Relaxed structures from a DFT study of Rh(PF3)2 adsorbed on Rh(211)

They can include metastable forms and reference structures, such as a clean host or a free molecule. Learned potentials proposed many of the starting structures, and made any amorphous part.

A slab (F6P2Rh73), relaxed in rev-vdW-DF2 with the first 36 atoms held:
81
Lattice="10.4379 0 0 -2.0876 10.227 0 0 0 25" pbc="T T F"
Rh 9.394 0.852 6
Rh 7.307 2.557 6
Rh 5.219 4.261 6
Rh 3.131 5.966 6
Rh 1.044 7.67 6
Rh -1.044 9.375 6
Rh 3.479 0 6.778
Rh 1.392 1.704 6.778
Rh -0.696 3.409 6.778
Rh 7.654 5.114 6.778
Rh 5.567 6.818 6.778
Rh 3.479 8.523 6.778
Rh 5.915 0.852 7.556
Rh 3.827 2.557 7.556
Rh 1.74 4.261 7.556
Rh -0.348 5.966 7.556
Rh 8.002 7.67 7.556
Rh 5.915 9.375 7.556
Rh 0 0 8.334
Rh 8.35 1.704 8.334
Rh 6.263 3.409 8.334
Rh 4.175 5.114 8.334
Rh 2.088 6.818 8.334
Rh 0 8.523 8.334
Rh 2.436 0.852 9.112
Rh 0.348 2.557 9.112
Rh 8.698 4.261 9.112
Rh 6.611 5.966 9.112
Rh 4.523 7.67 9.112
Rh 2.436 9.375 9.112
Rh 6.959 0 9.89
Rh 4.871 1.704 9.89
Rh 2.783 3.409 9.89
Rh 0.696 5.114 9.89
Rh -1.392 6.818 9.89
Rh 6.959 8.523 9.89
Rh 3.128 5.944 10.639
Rh -1.064 9.367 10.638
Rh 9.379 0.84 10.654
Rh 7.3 2.548 10.653
Rh 5.21 4.245 10.654
Rh 1.032 7.656 10.662
Rh 1.373 1.682 11.395
Rh 9.723 3.386 11.399
Rh 7.637 5.09 11.399
Rh 5.549 6.795 11.397
Rh 3.455 8.498 11.405
Rh 1.372 10.198 11.404
Rh 5.913 0.849 12.177
Rh 3.827 2.554 12.178
Rh 1.732 4.267 12.184
Rh -0.352 5.96 12.177
Rh 8.01 7.664 12.185
Rh 5.912 9.373 12.179
Rh 8.348 1.705 13.043
Rh 6.262 3.407 13.042
Rh 4.169 5.112 13.018
Rh 2.101 6.816 13.032
Rh -0.005 8.538 13.042
Rh 8.35 10.221 13.017
Rh 2.42 0.86 13.698
Rh 0.341 2.54 13.694
Rh 8.691 4.253 13.701
Rh 6.599 5.954 13.696
Rh 4.533 7.656 13.702
Rh 2.436 9.373 13.742
Rh 4.836 1.668 14.415
Rh 2.75 3.365 14.417
Rh 0.66 5.057 14.441
Rh 9.003 6.769 14.441
Rh 6.925 8.479 14.418
Rh 4.844 10.185 14.415
Rh 1.022 7.642 15.285
F 3.567 5.831 16.442
F -1.231 9.818 16.433
P 2.228 6.604 16.775
P 0.018 8.902 16.752
F 0.886 9.995 17.491
F 1.558 5.497 17.681
F 2.812 7.493 17.947
F -0.573 8.197 18.037

A slab (F6P2Rh73), relaxed in rev-vdW-DF2 with the first 36 atoms held:
81
Lattice="10.4379 0 0 -2.0876 10.227 0 0 0 25" pbc="T T F"
Rh 9.394 0.852 6
Rh 7.307 2.557 6
Rh 5.219 4.261 6
Rh 3.131 5.966 6
Rh 1.044 7.67 6
Rh -1.044 9.375 6
Rh 3.479 0 6.778
Rh 1.392 1.704 6.778
Rh -0.696 3.409 6.778
Rh 7.654 5.114 6.778
Rh 5.567 6.818 6.778
Rh 3.479 8.523 6.778
Rh 5.915 0.852 7.556
Rh 3.827 2.557 7.556
Rh 1.74 4.261 7.556
Rh -0.348 5.966 7.556
Rh 8.002 7.67 7.556
Rh 5.915 9.375 7.556
Rh 0 0 8.334
Rh 8.35 1.704 8.334
Rh 6.263 3.409 8.334
Rh 4.175 5.114 8.334
Rh 2.088 6.818 8.334
Rh 0 8.523 8.334
Rh 2.436 0.852 9.112
Rh 0.348 2.557 9.112
Rh 8.698 4.261 9.112
Rh 6.611 5.966 9.112
Rh 4.523 7.67 9.112
Rh 2.436 9.375 9.112
Rh 6.959 0 9.89
Rh 4.871 1.704 9.89
Rh 2.783 3.409 9.89
Rh 0.696 5.114 9.89
Rh -1.392 6.818 9.89
Rh 6.959 8.523 9.89
Rh 9.374 0.845 10.639
Rh 1.04 7.649 10.638
Rh 7.292 2.545 10.654
Rh 5.212 4.253 10.653
Rh 3.122 5.949 10.654
Rh -1.055 9.36 10.662
Rh 1.372 1.676 11.405
Rh 9.723 3.387 11.397
Rh 7.635 5.091 11.399
Rh 5.549 6.795 11.399
Rh 3.461 8.499 11.395
Rh 1.367 10.202 11.404
Rh 5.912 0.851 12.178
Rh 3.825 2.554 12.177
Rh 1.738 4.258 12.179
Rh -0.355 5.972 12.184
Rh 7.998 7.665 12.177
Rh 5.922 9.369 12.184
Rh 10.434 0.013 13.033
Rh 8.35 1.698 13.018
Rh 6.26 3.408 13.042
Rh 4.176 5.112 13.043
Rh 2.082 6.816 13.017
Rh 0.016 8.52 13.042
Rh 2.434 0.852 13.742
Rh 0.332 2.563 13.702
Rh 8.689 4.247 13.695
Rh 6.604 5.957 13.701
Rh 4.508 7.66 13.694
Rh 2.446 9.361 13.699
Rh 4.842 1.663 14.415
Rh 2.748 3.374 14.415
Rh 0.661 5.071 14.418
Rh 9.006 6.765 14.441
Rh 6.911 8.476 14.441
Rh 4.834 10.185 14.417
Rh -1.066 9.346 15.285
F 9.188 1.263 16.44
F 1.508 7.561 16.432
P 10.207 0.101 16.775
P 0.363 8.604 16.753
F 1.261 9.667 17.499
F 7.163 9.455 17.681
F 0.527 0.848 17.947
F -0.216 7.879 18.032

A slab (F6P2Rh73), relaxed in rev-vdW-DF2 with the first 36 atoms held:
81
Lattice="10.4379 0 0 -2.0876 10.227 0 0 0 25" pbc="T T F"
Rh 9.394 0.852 6
Rh 7.307 2.557 6
Rh 5.219 4.261 6
Rh 3.131 5.966 6
Rh 1.044 7.67 6
Rh -1.044 9.375 6
Rh 3.479 0 6.778
Rh 1.392 1.704 6.778
Rh -0.696 3.409 6.778
Rh 7.654 5.114 6.778
Rh 5.567 6.818 6.778
Rh 3.479 8.523 6.778
Rh 5.915 0.852 7.556
Rh 3.827 2.557 7.556
Rh 1.74 4.261 7.556
Rh -0.348 5.966 7.556
Rh 8.002 7.67 7.556
Rh 5.915 9.375 7.556
Rh 0 0 8.334
Rh 8.35 1.704 8.334
Rh 6.263 3.409 8.334
Rh 4.175 5.114 8.334
Rh 2.088 6.818 8.334
Rh 0 8.523 8.334
Rh 2.436 0.852 9.112
Rh 0.348 2.557 9.112
Rh 8.698 4.261 9.112
Rh 6.611 5.966 9.112
Rh 4.523 7.67 9.112
Rh 2.436 9.375 9.112
Rh 6.959 0 9.89
Rh 4.871 1.704 9.89
Rh 2.783 3.409 9.89
Rh 0.696 5.114 9.89
Rh -1.392 6.818 9.89
Rh 6.959 8.523 9.89
Rh 3.12 5.956 10.649
Rh 1.038 7.663 10.65
Rh -1.055 9.36 10.65
Rh 9.378 0.842 10.668
Rh 7.296 2.542 10.653
Rh 5.212 4.242 10.659
Rh 1.374 1.683 11.403
Rh 9.72 3.4 11.417
Rh 7.643 5.084 11.418
Rh 5.549 6.797 11.402
Rh 3.464 8.504 11.397
Rh 1.38 10.203 11.4
Rh 5.924 0.831 12.197
Rh 3.829 2.547 12.177
Rh 1.732 4.264 12.173
Rh -0.359 5.948 12.191
Rh 8.005 7.668 12.188
Rh 5.906 9.379 12.189
Rh 10.428 0.003 13.023
Rh 8.38 1.698 13.006
Rh 6.236 3.432 13.008
Rh 4.171 5.107 13.021
Rh 2.089 6.823 13.038
Rh 0 8.53 13.03
Rh 2.428 0.842 13.695
Rh 0.373 2.545 13.708
Rh 6.592 5.98 13.702
Rh 4.51 7.64 13.681
Rh 2.407 9.358 13.696
Rh 8.697 4.268 13.94
Rh 4.819 1.681 14.437
Rh 2.771 3.369 14.414
Rh 0.74 5.081 14.41
Rh 9.017 6.856 14.408
Rh 6.929 8.481 14.421
Rh 4.833 10.136 14.579
Rh 7.208 2.44 15.14
P 8.429 4.179 16.18
F 9.272 5.499 16.692
P 4.731 9.666 16.667
F 7.17 4.606 17.066
F 4.617 8.164 17.14
F 9.214 3.224 17.184
F 5.624 0.011 17.526
F 5.911 10.107 17.619

A slab (F6P2Rh73), relaxed in rev-vdW-DF2 with the first 36 atoms held:
81
Lattice="10.4379 0 0 -2.0876 10.227 0 0 0 25" pbc="T T F"
Rh 9.394 0.852 6
Rh 7.307 2.557 6
Rh 5.219 4.261 6
Rh 3.131 5.966 6
Rh 1.044 7.67 6
Rh -1.044 9.375 6
Rh 3.479 0 6.778
Rh 1.392 1.704 6.778
Rh -0.696 3.409 6.778
Rh 7.654 5.114 6.778
Rh 5.567 6.818 6.778
Rh 3.479 8.523 6.778
Rh 5.915 0.852 7.556
Rh 3.827 2.557 7.556
Rh 1.74 4.261 7.556
Rh -0.348 5.966 7.556
Rh 8.002 7.67 7.556
Rh 5.915 9.375 7.556
Rh 0 0 8.334
Rh 8.35 1.704 8.334
Rh 6.263 3.409 8.334
Rh 4.175 5.114 8.334
Rh 2.088 6.818 8.334
Rh 0 8.523 8.334
Rh 2.436 0.852 9.112
Rh 0.348 2.557 9.112
Rh 8.698 4.261 9.112
Rh 6.611 5.966 9.112
Rh 4.523 7.67 9.112
Rh 2.436 9.375 9.112
Rh 6.959 0 9.89
Rh 4.871 1.704 9.89
Rh 2.783 3.409 9.89
Rh 0.696 5.114 9.89
Rh -1.392 6.818 9.89
Rh 6.959 8.523 9.89
Rh 3.13 5.943 10.636
Rh 9.379 0.843 10.653
Rh 7.3 2.551 10.652
Rh 5.209 4.245 10.655
Rh 1.033 7.652 10.655
Rh -1.058 9.357 10.656
Rh 1.369 1.685 11.401
Rh 9.727 3.392 11.404
Rh 7.644 5.089 11.404
Rh 5.55 6.793 11.406
Rh 3.461 8.504 11.404
Rh 1.375 10.206 11.396
Rh 5.91 0.846 12.179
Rh 3.822 2.563 12.185
Rh 1.73 4.269 12.191
Rh -0.337 5.949 12.2
Rh 8.005 7.661 12.188
Rh 5.908 9.375 12.18
Rh 10.424 -0.001 13.02
Rh 8.343 1.71 13.045
Rh 6.257 3.412 13.04
Rh 4.157 5.119 13.023
Rh 2.105 6.821 13.014
Rh -0.016 8.553 13
Rh 2.424 0.857 13.697
Rh 0.339 2.527 13.692
Rh 8.674 4.258 13.702
Rh 6.61 5.963 13.701
Rh 4.524 7.655 13.713
Rh 2.421 9.364 13.748
Rh 4.838 1.667 14.413
Rh 2.764 3.354 14.421
Rh 9.016 6.806 14.448
Rh 6.923 8.49 14.418
Rh 4.832 10.18 14.418
Rh 0.67 5.056 14.546
Rh 0.988 7.666 15.206
F -0.93 9.938 16.559
P 0.676 4.686 16.662
P 0.205 8.864 16.816
F 0.773 3.199 17.194
F -0.57 5.121 17.525
F 1.808 5.306 17.575
F 1.208 9.808 17.595
F -0.452 8.171 18.076
